Relaxed structures from a DFT study of an O vacancy near the interface of Al2O3 on Ge(001)

They can include metastable forms and reference structures, such as a clean host or a free molecule. Learned potentials proposed many of the starting structures, and made any amorphous part.

A periodic cell (Al52Ge96H4O89, charge -1, net moment 1 μB), relaxed in r2SCAN:
241
Lattice="11.3521 0 0 0 11.3521 0 0.9681 0.4424 29.8057" pbc="T T T"
O 8.562 8.856 0.122
Ge 4.492 4.219 0.438
Ge 5.136 10.601 0.448
Ge 2.205 2.011 0.452
Ge 7.556 1.437 0.705
Ge 10.685 4.894 0.744
Ge 1.171 6.548 0.812
Ge 7.58 7.504 0.934
Ge 9.966 9.773 0.939
Ge 3.387 0.311 1.836
Ge 0.37 2.99 1.844
Ge 6.029 2.936 1.919
Ge 3.159 5.713 1.952
Ge 5.893 8.818 2.021
Ge 8.939 5.85 2.12
Ge 0.324 8.481 2.084
Ge 8.833 0.102 2.246
Ge 1.832 10.131 3.246
Ge 4.52 7.25 3.349
Ge 10.36 1.595 3.409
Ge 1.799 4.279 3.435
Ge 7.393 4.418 3.368
Ge 4.665 1.582 3.477
Ge 10.262 7.242 3.637
Ge 7.389 10.023 3.581
Ge 0.405 0.129 4.779
Ge 8.826 2.97 4.784
Ge 5.978 5.843 4.785
Ge 3.103 8.646 4.772
Ge 6.002 0.138 4.924
Ge 3.197 2.934 4.893
Ge 0.371 5.733 4.872
Ge 8.824 8.649 4.989
Ge 4.538 10.037 6.245
Ge 1.767 1.518 6.296
Ge 7.446 1.573 6.287
Ge 4.591 4.417 6.255
Ge 10.241 4.36 6.254
Ge 1.741 7.226 6.265
Ge 7.38 7.198 6.311
Ge 10.298 10.114 6.271
Ge 8.85 0.141 7.69
Ge 0.297 2.944 7.677
Ge 5.982 2.975 7.672
Ge 3.148 5.796 7.669
Ge 8.829 5.774 7.688
Ge 0.294 8.622 7.667
Ge 5.955 8.646 7.687
Ge 3.162 11.441 7.706
Ge 4.576 1.542 9.113
Ge 10.247 1.549 9.127
Ge 1.719 4.383 9.099
Ge 7.41 4.365 9.101
Ge 4.543 7.221 9.093
Ge 10.224 7.216 9.12
Ge 1.706 10.038 9.086
Ge 7.4 10.068 9.1
Ge 3.076 2.9 10.505
Ge 8.803 2.946 10.536
Ge 5.984 5.807 10.466
Ge 11.646 5.788 10.537
Ge 3.098 8.62 10.495
Ge 8.775 8.621 10.524
Ge 6.004 11.494 10.541
Ge 11.671 11.471 10.505
Ge 4.546 4.368 11.811
Ge 4.501 10.066 11.872
Ge 10.212 10.093 11.884
Ge 1.677 1.508 12.016
Ge 7.426 1.546 12.018
Ge 10.241 4.334 11.954
Ge 7.339 7.202 11.956
Ge 1.688 7.252 11.971
Ge 5.917 3.026 13.309
Ge 3.154 5.748 13.25
Ge 8.793 5.749 13.314
Ge 5.841 8.64 13.292
Ge 11.603 8.743 13.354
Ge 3.115 11.404 13.385
Ge 8.922 11.481 13.422
Ge 11.517 2.834 13.454
Ge 1.762 4.291 14.631
Ge 7.308 10.069 14.606
Ge 4.621 1.474 14.717
Ge 4.448 7.188 14.749
Ge 10.156 7.277 14.671
Ge 7.441 4.295 14.791
Ge 1.631 10.131 14.921
Ge 10.104 1.594 15.155
Ge 11.703 5.838 15.824
Ge 6.403 0.474 15.988
Ge 6.223 6.027 15.976
Ge 8.523 8.55 16.015
Ge 3.062 2.767 16.086
Ge 2.734 8.317 16.144
Ge 7.944 2.418 16.348
Ge 11.885 0.394 16.562
O 7.421 7.218 16.69
O 1.415 7.03 16.837
H 10.983 5.142 16.995
O 1.736 1.872 17.096
H 5.848 11.443 17.346
O 6.328 3.153 17.392
O 9.071 9.462 17.382
O 3.517 9.068 17.49
O 3.517 3.544 17.643
O 5.711 5.846 17.714
O 8.67 2.322 18.066
O 11.673 10.973 18.1
O 6.44 9.149 18.196
Al 5.193 4.217 18.371
Al 1.808 3.116 18.546
Al 6.566 7.332 18.506
Al 0.933 6.749 18.574
Al 4.745 9.16 18.671
O 1.615 5.074 18.837
Al 7.009 2.445 18.964
O 11.381 3.037 18.974
Al 8.291 9.37 18.971
O 1.223 8.293 19.239
O 5.712 1.343 19.257
O 10.698 6.2 19.331
O 8.082 7.572 19.396
Al 11.646 9.751 19.379
Al 9.83 2.221 19.518
O 5.03 7.67 19.576
O 6.607 3.99 19.756
O 4.32 4.762 19.823
O 10.007 9.151 19.845
O 4.417 10.402 19.893
Al 11.184 4.571 20.006
O 7.662 10.677 20.021
O 2.441 2.999 20.221
Al 5.978 11.313 20.174
O 8.062 1.907 20.343
Al 2.659 4.907 20.331
Al 9.716 7.416 20.294
O 10.211 0.7 20.561
O 9.744 3.744 20.663
O 1.306 10.681 20.7
Al 3.051 10.472 21.042
Al 5.575 4.433 21.116
O 2.925 6.549 21.1
Al 4.48 7.481 21.245
Al 8.493 0.354 21.326
O 1.01 4.966 21.303
Al 8.365 3.163 21.577
Al 11.559 0.411 21.652
O 5.599 6.12 21.726
O 11.135 7.405 21.727
Al 2.66 2.356 21.846
O 8.738 6.871 21.791
Al 1.359 6.62 21.918
O 3.398 0.642 21.991
O 4.571 3.262 22.037
O 3.479 8.989 21.961
O 6.218 11.528 21.96
O 6.261 8.514 22.112
O 0.913 1.864 22.329
Al 7.039 6.956 22.28
O 7.286 4.272 22.383
O 8.752 1.717 22.572
O 8.45 10.408 22.663
Al 4.863 0.616 23.02
Al 10.004 7.052 23.005
Al 6.714 9.926 23.055
O 11.206 10.844 23.159
O 2.555 3.219 23.463
O 1.663 6.745 23.592
Al 3.812 9.101 23.709
Al 4.277 3.427 23.767
O 5.062 10.394 23.824
Al 0.872 2.667 24.046
O 7.355 6.518 24.022
Al 9.673 10.265 23.977
Al 7.129 4.603 24.131
O 9.61 8.399 24.102
O 4.829 1.822 24.294
Al 8.827 1.86 24.28
O 10.354 5.817 24.269
O 4.421 7.617 24.284
O 10.262 2.907 24.446
O 5.298 4.758 24.441
O 7.345 2.782 24.64
O 2.542 9.99 24.625
Al 0.99 10.864 24.564
Al 12.116 5.925 24.735
O 7.142 9.249 24.833
O 1.268 1.19 25.045
Al 8.109 7.783 25.05
O 9.006 11.606 25.022
O 0.879 4.234 25.145
Al 4.862 6.311 25.236
Al 9.926 4.401 25.424
O 11.151 9.935 25.535
O 8.145 4.739 25.715
Al 5.143 1.487 26.04
O 12.059 6.932 26.196
Al 10.842 8.241 26.162
O 6.568 0.437 26.251
Al 6.452 10.018 26.323
Al 3.244 10.111 26.345
O 3.723 0.538 26.405
Al 7.275 3.281 26.395
O 2.823 3.053 26.514
O 9.124 7.723 26.482
O 3.927 5.855 26.635
Al 2.144 1.422 26.744
O 5.555 3.071 26.792
Al 8.4 11.743 26.786
Al 0.997 3.84 26.929
O 2.796 8.453 26.914
O 4.897 9.572 26.9
O 8.492 2.207 27.007
O 10.512 4.08 27.053
O 1.695 10.95 27.212
Al 2.267 6.763 27.28
Al 3.715 4.225 27.448
O 7.96 10.013 27.35
O 11.986 2.185 27.475
O 10.022 0.442 27.559
Al 11.299 10.632 27.558
Al 10.186 2.33 27.796
O 1.955 5.035 27.778
O 10.794 8.957 27.789
Al 9.028 8.76 28.063
Al 6.57 6.823 28.378
Al 3.945 8.597 28.386
O 2.722 1.4 28.888
O 6.43 5.167 28.853
H 5.664 10.495 28.921
O 2.667 7.294 28.957
O 8.125 7.494 28.978
O 5.348 7.8 28.982
Al 2.214 11.092 29.002
H 11.1 5.147 29.147
O 4.125 3.792 29.215
O 11.838 10.901 29.349
O 3.352 9.919 29.361
O 9.707 2.617 29.467
O 7.44 0.752 29.621

A periodic cell (Al52Ge96H4O89), relaxed in r2SCAN:
241
Lattice="11.3521 0 0 0 11.3521 0 0.9681 0.4424 29.8057" pbc="T T T"
O 8.527 8.723 0.089
Ge 4.574 4.502 0.323
Ge 2.22 1.99 0.362
Ge 5.101 10.513 0.471
Ge 7.435 1.462 0.735
Ge 10.68 4.886 0.67
Ge 1.239 6.492 0.759
Ge 9.877 9.678 0.905
Ge 7.587 7.369 0.97
Ge 0.404 3.028 1.834
Ge 3.414 0.332 1.85
Ge 5.921 3.016 1.895
Ge 3.108 5.587 2.043
Ge 0.304 8.428 2.031
Ge 5.906 8.737 2.04
Ge 8.784 0.08 2.186
Ge 8.992 5.796 2.186
Ge 1.801 10.115 3.183
Ge 10.352 1.557 3.336
Ge 4.472 7.199 3.349
Ge 7.388 4.366 3.372
Ge 4.696 1.594 3.489
Ge 1.737 4.27 3.524
Ge 7.386 9.992 3.569
Ge 10.288 7.218 3.658
Ge 0.402 0.125 4.748
Ge 8.855 2.953 4.774
Ge 5.979 5.825 4.778
Ge 3.117 8.671 4.755
Ge 6 0.107 4.918
Ge 3.189 2.905 4.904
Ge 0.339 5.717 4.94
Ge 8.828 8.629 4.981
Ge 4.587 4.406 6.247
Ge 10.293 10.105 6.249
Ge 1.758 1.497 6.29
Ge 7.451 1.546 6.263
Ge 10.218 4.341 6.291
Ge 1.739 7.235 6.253
Ge 7.374 7.181 6.3
Ge 4.539 10.033 6.253
Ge 8.865 0.142 7.689
Ge 0.3 2.93 7.676
Ge 6.001 2.974 7.66
Ge 3.166 5.817 7.668
Ge 8.803 5.763 7.695
Ge 0.301 8.636 7.669
Ge 5.957 8.63 7.677
Ge 3.156 11.433 7.701
Ge 4.576 1.536 9.09
Ge 10.253 1.548 9.131
Ge 1.721 4.383 9.078
Ge 7.405 4.36 9.113
Ge 4.556 7.225 9.103
Ge 10.217 7.21 9.1
Ge 1.715 10.04 9.093
Ge 7.398 10.06 9.078
Ge 3.101 2.922 10.501
Ge 8.808 2.945 10.534
Ge 5.986 5.804 10.477
Ge 11.654 5.798 10.521
Ge 3.106 8.622 10.497
Ge 8.787 8.632 10.516
Ge 6.016 11.501 10.526
Ge 11.681 11.474 10.505
Ge 4.549 4.38 11.825
Ge 10.252 4.337 11.934
Ge 7.352 7.205 11.947
Ge 4.51 10.075 11.858
Ge 10.222 10.097 11.876
Ge 1.69 1.516 12.001
Ge 7.431 1.549 12.009
Ge 1.689 7.257 11.962
Ge 3.149 5.76 13.248
Ge 5.923 3.027 13.301
Ge 8.827 5.765 13.309
Ge 5.865 8.666 13.285
Ge 11.608 8.748 13.343
Ge 11.546 2.862 13.449
Ge 3.141 11.425 13.387
Ge 8.941 11.495 13.405
Ge 7.337 10.089 14.597
Ge 4.638 1.49 14.732
Ge 1.773 4.315 14.654
Ge 4.451 7.206 14.72
Ge 10.185 7.281 14.684
Ge 7.447 4.314 14.754
Ge 1.619 10.151 14.897
Ge 10.12 1.608 15.126
Ge 11.749 5.883 15.878
Ge 6.225 6.045 15.939
Ge 6.456 0.511 15.971
Ge 8.533 8.549 15.997
Ge 3.072 2.783 16.096
Ge 2.752 8.359 16.124
Ge 7.965 2.477 16.34
Ge 0.545 0.429 16.555
O 7.408 7.238 16.677
O 1.478 7.069 16.878
O 1.738 1.902 17.106
H 11.034 5.206 17.066
O 6.365 3.161 17.342
O 3.547 9.168 17.423
O 9.085 9.424 17.386
H 5.955 11.51 17.356
O 3.528 3.565 17.645
O 5.686 5.858 17.664
O 8.717 2.372 18.05
O 11.648 10.989 18.076
O 6.443 9.178 18.181
Al 5.229 4.224 18.353
Al 6.494 7.34 18.472
Al 1.831 3.157 18.567
Al 1.013 6.8 18.65
Al 4.735 9.214 18.643
Al 7.066 2.479 18.949
O 1.661 5.134 18.918
Al 8.237 9.402 18.931
O 11.41 3.105 19.013
O 5.768 1.373 19.212
O 1.287 8.362 19.253
O 7.998 7.564 19.405
Al 11.655 9.784 19.374
Al 9.858 2.267 19.546
O 10.776 6.26 19.479
O 4.985 7.709 19.521
O 6.645 4.034 19.667
O 4.372 4.767 19.8
O 10.022 9.119 19.824
O 4.428 10.451 19.857
O 7.69 10.705 19.993
Al 11.27 4.598 20.132
Al 9.605 7.428 20.143
Al 6 11.34 20.131
O 2.453 3.03 20.231
O 8.108 1.962 20.346
Al 2.751 4.923 20.378
O 10.2 0.72 20.569
O 1.297 10.712 20.679
O 9.818 3.761 20.758
Al 3.047 10.474 21.004
Al 5.665 4.437 21.086
O 3.127 6.504 21.257
Al 4.639 7.545 21.265
Al 8.468 0.367 21.354
O 1.116 5.013 21.409
Al 11.549 0.424 21.647
Al 8.426 3.146 21.646
O 5.798 6.163 21.554
Al 2.643 2.337 21.839
O 9.027 7.044 21.812
O 3.414 0.643 21.926
O 3.522 9.022 21.927
O 6.299 11.548 21.902
O 4.615 3.238 21.959
O 6.331 8.534 22.002
Al 7.21 7.003 22.152
O 0.913 1.862 22.323
O 7.283 4.263 22.325
Al 1.72 6.464 22.278
O 8.66 1.683 22.632
O 11.741 7.499 22.634
O 8.509 10.35 22.679
Al 4.902 0.621 22.916
Al 6.747 9.914 23.035
Al 10.176 7.065 23.174
O 11.198 10.888 23.156
O 2.576 3.168 23.455
Al 4.313 3.362 23.679
Al 3.846 9.166 23.684
O 5.098 10.418 23.729
O 7.415 6.529 23.848
O 2.358 5.993 23.892
Al 0.86 2.651 24.077
Al 7.073 4.652 24.084
Al 9.678 10.397 24.055
O 4.795 1.754 24.221
O 10.509 5.691 24.225
O 4.447 7.655 24.182
O 5.155 4.798 24.293
Al 8.679 1.927 24.359
O 10.223 2.838 24.395
O 9.645 8.273 24.504
Al 1.041 10.966 24.522
O 2.535 10.002 24.59
O 7.195 2.872 24.67
Al 0.873 5.774 24.795
Al 3.987 6.121 24.766
O 7.119 9.247 24.755
Al 7.907 7.702 25.044
O 1.284 1.24 25.093
O 8.909 11.651 25.055
O 0.828 4.098 25.244
Al 9.966 4.328 25.374
O 8.252 4.793 25.489
O 11.154 10.102 25.478
Al 5.099 1.373 25.945
O 12.115 7.095 25.917
Al 10.957 8.364 25.853
O 6.505 11.721 26.187
Al 6.423 9.957 26.285
O 3.628 0.553 26.418
Al 3.158 10.107 26.353
Al 7.171 3.573 26.52
O 3.666 5.708 26.477
O 5.399 2.934 26.679
O 7.928 7.486 26.748
Al 8.264 0.438 26.825
O 4.825 9.573 26.759
Al 2.085 1.458 26.89
O 2.706 3.147 26.859
O 2.739 8.417 26.921
O 8.33 2.261 26.994
O 10.387 4.013 27.05
Al 0.925 3.853 27.086
O 1.596 10.896 27.187
Al 4.147 4.064 27.319
Al 2.251 6.719 27.305
O 10.412 8.859 27.442
O 7.855 10.037 27.383
O 6.521 4.963 27.487
Al 11.139 10.584 27.481
O 9.905 0.447 27.57
O 11.884 2.162 27.576
Al 10.059 2.338 27.796
O 1.371 5.333 27.829
Al 6.844 6.596 27.985
Al 8.745 8.634 28.036
Al 4.076 8.492 28.234
O 5.561 7.633 28.412
O 2.622 1.252 28.944
H 5.637 10.399 28.946
O 2.933 7.141 28.961
Al 2.157 10.908 28.953
O 8.171 7.25 29.108
O 4.175 3.743 29.213
H 10.851 5.004 29.233
O 3.396 9.804 29.236
O 11.763 10.622 29.251
O 9.579 2.611 29.477
O 7.356 0.717 29.672

A periodic cell (Al52Ge96H4O89), relaxed in r2SCAN:
241
Lattice="11.3521 0 0 0 11.3521 0 0.9681 0.4424 29.8057" pbc="T T T"
O 8.542 8.757 0.088
Ge 4.439 4.254 0.425
Ge 5.05 10.578 0.422
Ge 2.093 1.963 0.502
Ge 7.505 1.432 0.687
Ge 10.624 4.891 0.723
Ge 1.108 6.551 0.798
Ge 7.486 7.446 0.832
Ge 9.901 9.713 0.873
Ge 3.381 0.329 1.882
Ge 0.329 3.043 1.901
Ge 6.001 2.959 1.894
Ge 3.115 5.746 1.93
Ge 5.863 8.807 1.978
Ge 8.88 5.863 2.098
Ge 0.269 8.48 2.065
Ge 8.801 0.073 2.186
Ge 1.78 10.133 3.212
Ge 4.491 7.263 3.324
Ge 10.312 1.568 3.378
Ge 1.792 4.317 3.447
Ge 7.366 4.42 3.361
Ge 4.663 1.615 3.484
Ge 7.362 10.014 3.54
Ge 10.218 7.24 3.618
Ge 0.387 0.146 4.77
Ge 8.825 2.985 4.776
Ge 5.959 5.863 4.773
Ge 3.106 8.692 4.755
Ge 6.005 0.146 4.9
Ge 3.186 2.956 4.895
Ge 0.345 5.754 4.861
Ge 8.796 8.655 4.969
Ge 4.582 4.437 6.249
Ge 10.241 4.37 6.247
Ge 1.721 7.253 6.234
Ge 4.54 10.065 6.234
Ge 10.276 10.117 6.247
Ge 1.757 1.531 6.28
Ge 7.44 1.575 6.269
Ge 7.366 7.209 6.3
Ge 8.859 0.164 7.687
Ge 0.3 2.96 7.666
Ge 5.997 3 7.664
Ge 3.151 5.841 7.66
Ge 8.827 5.789 7.671
Ge 0.295 8.654 7.664
Ge 5.955 8.664 7.674
Ge 3.16 11.462 7.689
Ge 4.58 1.555 9.093
Ge 10.257 1.57 9.12
Ge 1.721 4.403 9.08
Ge 7.427 4.382 9.095
Ge 4.552 7.25 9.091
Ge 10.224 7.228 9.104
Ge 1.72 10.06 9.077
Ge 7.402 10.081 9.084
Ge 6.022 0.167 10.533
Ge 3.106 2.94 10.501
Ge 8.819 2.967 10.532
Ge 6.002 5.829 10.455
Ge 11.663 5.816 10.53
Ge 3.113 8.646 10.492
Ge 8.797 8.65 10.522
Ge 11.688 11.493 10.492
Ge 4.574 4.398 11.81
Ge 10.263 4.351 11.945
Ge 7.359 7.216 11.948
Ge 4.523 10.083 11.865
Ge 10.24 10.117 11.877
Ge 1.698 1.524 11.996
Ge 7.448 1.565 12.01
Ge 1.71 7.274 11.964
Ge 3.185 5.779 13.245
Ge 5.942 3.044 13.301
Ge 8.834 5.781 13.319
Ge 5.878 8.671 13.297
Ge 11.631 8.767 13.344
Ge 3.149 11.433 13.386
Ge 8.96 11.514 13.411
Ge 11.561 2.864 13.45
Ge 1.81 4.314 14.63
Ge 7.364 10.091 14.6
Ge 4.656 1.495 14.719
Ge 4.477 7.211 14.748
Ge 10.198 7.309 14.679
Ge 7.454 4.327 14.771
Ge 1.645 10.156 14.912
Ge 10.127 1.631 15.147
Ge 11.768 5.879 15.821
Ge 6.454 0.493 15.975
Ge 6.262 6.061 15.984
Ge 8.562 8.575 16.03
Ge 3.11 2.792 16.096
Ge 2.772 8.357 16.149
Ge 7.926 2.478 16.374
Ge 0.564 0.436 16.563
O 7.473 7.234 16.674
O 1.49 7.057 16.824
H 11.04 5.185 16.987
O 1.766 1.909 17.08
O 6.372 3.141 17.374
O 9.102 9.491 17.387
H 5.947 11.52 17.368
O 3.576 9.118 17.466
O 3.579 3.551 17.639
O 5.771 5.849 17.714
O 8.694 2.317 18.059
O 11.704 10.992 18.081
O 6.471 9.143 18.194
Al 5.239 4.225 18.39
Al 6.595 7.34 18.548
Al 1.827 3.139 18.561
Al 0.977 6.751 18.586
Al 4.778 9.167 18.685
O 1.672 5.079 18.803
Al 7.038 2.408 18.978
O 11.397 3.046 18.978
Al 8.345 9.359 18.994
O 5.768 1.267 19.206
O 1.26 8.318 19.192
O 10.737 6.198 19.333
O 8.13 7.564 19.4
Al 11.684 9.77 19.381
Al 9.852 2.206 19.537
O 5.053 7.669 19.578
O 6.598 3.951 19.731
O 4.354 4.773 19.823
O 10.053 9.15 19.844
O 4.446 10.387 19.919
Al 11.185 4.567 20.029
O 7.695 10.642 20.049
O 2.482 2.997 20.211
Al 6.013 11.285 20.21
Al 2.695 4.914 20.326
Al 9.768 7.42 20.343
O 8.089 1.881 20.351
O 10.238 0.684 20.557
O 9.754 3.729 20.681
O 1.341 10.691 20.691
Al 5.608 4.418 21.133
O 2.939 6.563 21.08
Al 3.081 10.468 21.075
O 1.048 4.949 21.28
Al 4.509 7.484 21.263
Al 8.51 11.657 21.364
Al 11.596 0.43 21.649
Al 8.393 3.114 21.608
O 5.633 6.113 21.711
O 11.146 7.356 21.726
O 8.749 6.965 21.846
Al 2.703 2.372 21.856
Al 1.38 6.597 21.926
O 3.437 0.642 22.007
O 4.562 3.273 22.047
O 3.497 8.983 21.991
O 6.267 11.53 21.98
O 6.229 8.501 22.128
O 0.945 1.888 22.313
Al 7.047 6.965 22.317
O 7.254 4.205 22.354
O 8.793 1.667 22.583
O 8.482 10.33 22.701
Al 4.905 0.597 23.044
Al 10.021 7.1 23.073
Al 6.753 9.845 23.139
O 11.252 10.887 23.156
O 2.562 3.235 23.477
O 1.711 6.688 23.587
Al 3.84 9.073 23.742
Al 4.279 3.432 23.791
O 5.101 10.375 23.855
Al 0.884 2.688 24.042
O 7.335 6.426 24.001
Al 9.75 10.246 23.992
Al 7.099 4.561 24.113
O 10.366 5.779 24.245
O 10.024 8.458 24.181
O 4.83 1.816 24.305
Al 8.853 1.83 24.294
O 10.275 2.896 24.441
O 4.422 7.596 24.361
O 5.283 4.741 24.499
O 7.366 2.756 24.611
O 2.575 10.012 24.626
Al 1.034 10.908 24.553
Al 12.118 5.915 24.727
O 7.114 9.095 24.871
O 1.307 1.229 25.046
O 9.015 11.57 25.016
O 0.879 4.228 25.172
Al 9.917 4.401 25.409
Al 4.892 6.312 25.364
Al 7.536 7.416 25.482
O 11.208 10.071 25.589
O 8.132 4.719 25.707
Al 10.711 8.246 25.938
Al 5.166 1.465 26.049
O 12.017 6.968 26.146
O 6.575 11.736 26.206
Al 6.431 9.974 26.304
O 3.718 0.565 26.44
Al 7.287 3.244 26.372
O 9.028 7.63 26.409
Al 3.237 10.136 26.35
O 2.781 3.079 26.624
Al 2.125 1.43 26.745
O 3.827 5.871 26.697
O 5.617 2.992 26.823
Al 8.396 11.688 26.763
Al 0.936 3.835 26.948
O 2.766 8.49 26.939
O 8.495 2.157 26.971
O 4.874 9.601 26.953
O 10.467 4.056 27.054
O 1.697 10.96 27.22
Al 2.162 6.82 27.26
O 7.926 9.973 27.353
Al 11.267 10.566 27.438
O 11.955 2.169 27.492
Al 3.536 4.312 27.566
O 9.998 11.753 27.584
O 10.711 8.899 27.653
Al 10.157 2.281 27.779
O 1.832 5.074 27.835
Al 8.984 8.657 27.95
Al 6.445 6.824 28.174
Al 3.908 8.606 28.401
O 6.268 5.181 28.792
O 8.034 7.44 28.913
H 5.567 10.531 28.879
O 2.635 1.351 28.98
O 2.578 7.318 28.958
O 5.288 7.768 28.993
Al 2.155 11.03 28.987
H 11.017 5.069 29.151
O 3.996 3.763 29.34
O 11.789 10.787 29.301
O 3.319 9.904 29.436
O 9.655 2.603 29.453
O 7.346 0.756 29.662

A periodic cell (Al52Ge96H4O89, charge +2), relaxed in r2SCAN:
241
Lattice="11.3521 0 0 0 11.3521 0 0.9681 0.4424 29.8057" pbc="T T T"
O 8.551 8.834 0.119
Ge 4.489 4.228 0.32
Ge 2.136 1.931 0.427
Ge 5.117 10.546 0.473
Ge 7.535 1.416 0.723
Ge 10.704 4.912 0.701
Ge 1.204 6.558 0.75
Ge 9.935 9.749 0.9
Ge 7.648 7.507 1.054
Ge 3.418 0.325 1.862
Ge 0.399 3.045 1.858
Ge 6.045 2.983 1.866
Ge 3.195 5.736 1.893
Ge 0.333 8.485 2.036
Ge 5.944 8.835 2.083
Ge 8.852 0.102 2.229
Ge 9.026 5.861 2.179
Ge 1.83 10.135 3.203
Ge 4.543 7.249 3.335
Ge 10.382 1.597 3.375
Ge 1.861 4.309 3.415
Ge 7.424 4.426 3.354
Ge 4.711 1.622 3.456
Ge 7.441 10.041 3.608
Ge 10.343 7.253 3.66
Ge 3.146 8.684 4.749
Ge 0.434 0.149 4.761
Ge 8.875 2.988 4.773
Ge 6.009 5.855 4.774
Ge 6.049 0.175 4.914
Ge 3.236 2.95 4.878
Ge 0.444 5.745 4.875
Ge 8.871 8.646 4.993
Ge 4.619 4.434 6.24
Ge 10.292 4.373 6.237
Ge 4.581 10.065 6.221
Ge 1.801 1.531 6.269
Ge 7.485 1.593 6.279
Ge 7.412 7.202 6.298
Ge 1.783 7.253 6.253
Ge 10.328 10.127 6.254
Ge 8.892 0.159 7.687
Ge 0.336 2.95 7.658
Ge 6.024 3.007 7.659
Ge 3.199 5.833 7.669
Ge 8.861 5.774 7.663
Ge 0.331 8.649 7.661
Ge 5.988 8.658 7.662
Ge 3.192 11.453 7.676
Ge 4.608 1.55 9.074
Ge 10.286 1.566 9.117
Ge 1.751 4.393 9.075
Ge 7.441 4.384 9.092
Ge 4.589 7.247 9.094
Ge 10.247 7.218 9.084
Ge 1.749 10.055 9.07
Ge 7.427 10.072 9.076
Ge 6.035 0.158 10.513
Ge 3.138 2.926 10.49
Ge 8.817 2.948 10.51
Ge 6.026 5.83 10.469
Ge 11.669 5.801 10.51
Ge 3.128 8.636 10.482
Ge 8.806 8.618 10.504
Ge 0.358 11.479 10.487
Ge 4.595 4.38 11.812
Ge 4.526 10.089 11.844
Ge 10.252 10.077 11.844
Ge 10.225 4.359 11.906
Ge 1.708 7.259 11.939
Ge 1.726 1.512 11.983
Ge 7.446 1.55 11.999
Ge 7.373 7.214 11.969
Ge 3.17 5.758 13.213
Ge 5.958 3.03 13.319
Ge 8.81 5.741 13.347
Ge 5.876 8.693 13.281
Ge 11.619 8.729 13.33
Ge 11.543 2.871 13.362
Ge 3.175 11.427 13.394
Ge 8.918 11.425 13.357
Ge 1.722 4.327 14.572
Ge 4.482 7.194 14.682
Ge 10.182 7.282 14.682
Ge 7.321 10.099 14.654
Ge 4.669 1.497 14.754
Ge 7.474 4.251 14.839
Ge 1.675 10.084 14.877
Ge 10.252 1.448 14.987
Ge 11.739 5.877 15.872
Ge 6.247 6.039 15.916
Ge 6.525 0.595 16.021
Ge 2.942 2.735 15.972
Ge 8.529 8.528 16.025
Ge 2.776 8.295 16.137
Ge 8.318 2.351 16.208
Ge 0.584 0.315 16.526
O 7.437 7.179 16.7
O 1.474 7.037 16.886
O 1.694 1.823 17.049
H 11.029 5.171 17.046
H 6.082 0.269 17.437
O 9.062 9.401 17.42
O 6.188 3.39 17.542
O 3.284 3.651 17.493
O 3.506 9.106 17.465
O 5.503 5.973 17.586
O 8.697 2.495 17.964
Al 4.865 4.333 18.067
O 6.394 9.133 18.146
O 11.601 10.955 18.063
Al 1.752 3.104 18.521
Al 6.45 7.327 18.471
Al 0.964 6.789 18.663
Al 4.706 9.176 18.676
Al 6.979 2.585 18.933
O 1.612 5.129 18.934
Al 8.18 9.367 18.949
O 11.379 3.067 18.973
O 5.696 1.449 19.255
O 1.236 8.345 19.275
O 7.954 7.526 19.408
Al 11.595 9.761 19.38
Al 9.822 2.238 19.523
O 10.741 6.25 19.514
O 4.987 7.687 19.587
O 4.365 4.71 19.683
O 4.393 10.457 19.837
O 9.974 9.085 19.865
O 7.598 10.659 19.992
Al 11.223 4.566 20.113
Al 5.944 11.386 20.123
O 8.143 1.848 20.166
O 2.442 2.982 20.173
O 6.934 3.909 20.2
Al 9.537 7.394 20.177
Al 2.718 4.867 20.343
O 10.192 0.654 20.547
O 9.769 3.734 20.679
O 1.272 10.672 20.683
Al 5.498 4.419 21.012
Al 3.027 10.455 20.993
Al 8.445 0.389 21.274
O 3.128 6.413 21.279
Al 4.672 7.514 21.337
Al 8.199 3.31 21.427
O 1.099 4.923 21.41
Al 11.505 0.362 21.641
O 5.717 6.048 21.631
Al 2.556 2.289 21.806
O 3.363 0.622 21.946
O 9.014 7.011 21.872
O 3.508 8.992 21.907
O 6.204 11.507 21.901
O 4.537 3.278 21.953
O 6.341 8.368 22.09
O 0.827 1.829 22.297
Al 7.202 6.729 22.279
Al 1.776 6.266 22.361
O 8.487 1.791 22.481
O 7.659 4.564 22.591
O 8.456 10.37 22.641
Al 4.851 0.606 22.955
Al 6.707 9.87 22.98
O 11.721 7.029 23.11
O 11.142 10.794 23.142
Al 9.976 6.93 23.34
O 2.504 3.126 23.405
Al 4.223 3.382 23.672
Al 3.826 9.145 23.653
O 5.065 10.396 23.752
Al 0.794 2.65 24.033
O 2.415 5.881 23.981
Al 9.591 10.341 24.024
O 7.393 6.554 24.052
O 4.441 7.641 24.14
O 4.771 1.797 24.232
Al 8.656 1.912 24.187
Al 7.06 4.667 24.24
O 5.157 4.758 24.313
O 10.128 2.856 24.466
Al 0.996 10.893 24.479
O 10.212 5.713 24.564
O 9.581 8.3 24.571
O 2.51 9.967 24.555
O 7.21 2.815 24.699
Al 12.084 5.84 24.677
Al 4.031 6.112 24.762
O 7.103 9.345 24.783
O 1.22 1.185 25.003
O 8.892 11.668 24.997
O 12.132 4.134 25.143
Al 7.808 7.797 25.169
Al 9.78 4.291 25.535
O 11.186 10.026 25.511
O 8 4.733 25.863
Al 10.951 8.295 25.892
Al 5.024 1.5 25.989
O 12.095 6.971 26.052
O 6.47 0.499 26.239
Al 3.173 10.082 26.3
Al 6.376 10.082 26.279
O 3.633 0.515 26.365
O 2.745 3.003 26.524
Al 7.145 3.273 26.474
O 3.822 5.811 26.498
Al 2.049 1.376 26.698
Al 8.308 0.444 26.782
O 5.385 3.096 26.788
O 4.833 9.571 26.813
Al 0.95 3.79 26.929
O 7.717 7.528 26.877
O 2.747 8.419 26.868
O 8.373 2.222 27.121
O 10.454 4.017 27.125
Al 2.277 6.7 27.232
O 1.614 10.887 27.15
Al 3.743 4.163 27.358
O 7.844 10.096 27.356
Al 11.161 10.537 27.435
O 9.954 0.419 27.513
O 11.934 2.126 27.474
O 10.374 8.818 27.462
Al 10.142 2.284 27.818
O 1.885 5.013 27.766
Al 8.716 8.722 28.083
Al 6.739 6.817 28.275
Al 3.988 8.554 28.281
O 6.35 5.143 28.666
O 5.44 7.773 28.762
O 2.611 1.289 28.941
O 2.751 7.223 28.906
Al 2.143 10.963 28.914
H 5.637 10.429 28.955
H 11.044 5.109 29.147
O 4.075 3.702 29.244
O 8.159 7.4 29.213
O 11.764 10.649 29.21
O 3.342 9.85 29.286
O 9.74 2.532 29.515
O 7.387 0.735 29.679
